Relaxed point defects in Rb2CuTaTe4 (Fddd)

Each is one defect in a periodic cell, named by the atoms that it adds and removes. Nearby atoms may have rearranged, and its site needn't be the most stable one. Unless it was free, the lattice is the bulk crystal's, which may come from another functional.

One Te vacancy (Cu8Rb16Ta8Te31), relaxed in r2SCAN+rVV10:
63
Lattice="12.1589 0 0 12.1589 14.5744 0 0 -7.2872 13.0828" pbc="T T T"
Rb 5.316 5.469 1.446
Rb 20.518 12.727 1.436
Rb 14.447 12.757 1.42
Te 14.384 3.291 1.599
Te 5.351 0.355 1.705
Rb 11.434 5.498 1.653
Te 11.351 0.297 1.76
Te 8.39 3.37 1.783
Te 8.364 7.629 1.782
Te 14.463 7.634 1.79
Te 11.414 10.606 1.762
Te 17.489 10.623 1.782
Cu 12.912 1.82 3.195
Ta 3.784 1.852 3.15
Cu 6.83 1.864 3.242
Ta 9.869 1.824 3.278
Cu 9.887 9.13 3.283
Ta 12.932 9.127 3.286
Cu 15.972 9.134 3.301
Ta 19.01 9.133 3.294
Te 14.469 0.311 4.645
Te 5.263 3.356 4.702
Te 8.314 0.362 4.782
Te 11.43 3.278 4.787
Te 11.404 7.624 4.787
Te 17.495 7.642 4.811
Te 14.439 10.634 4.793
Te 20.534 10.626 4.805
Rb 5.313 -1.83 5.13
Rb 11.373 -1.818 5.07
Rb 8.349 5.455 5.101
Rb 14.448 5.482 5.08
Rb 12.989 8.964 7.895
Te 12.774 0.002 8.009
Rb 15.992 1.785 7.967
Rb 9.776 1.903 7.978
Rb 19.052 9.18 8.021
Te 12.941 4.036 8.289
Te 18.973 3.962 8.313
Te 9.872 6.928 8.298
Te 16.018 6.947 8.326
Te 10.144 -3.464 8.412
Te 3.677 -3.371 8.43
Te 6.9 -0.438 8.387
Ta 11.645 -1.658 9.575
Ta 20.522 5.439 9.815
Cu 11.41 5.482 9.833
Ta 14.468 5.48 9.825
Cu 14.151 -2.053 9.941
Ta 5.31 -1.912 9.861
Cu 8.494 -1.95 9.881
Cu 17.499 5.451 9.859
Te 15.79 -0.547 11.33
Te 9.887 3.928 11.308
Te 15.962 3.934 11.322
Te 12.943 7.01 11.313
Te 19.041 6.967 11.328
Te 6.877 -3.374 11.36
Te 10.167 -0.605 11.467
Rb 3.808 -5.467 11.605
Rb 6.864 1.68 11.641
Rb 12.934 1.82 11.61
Rb 9.954 -5.392 11.676
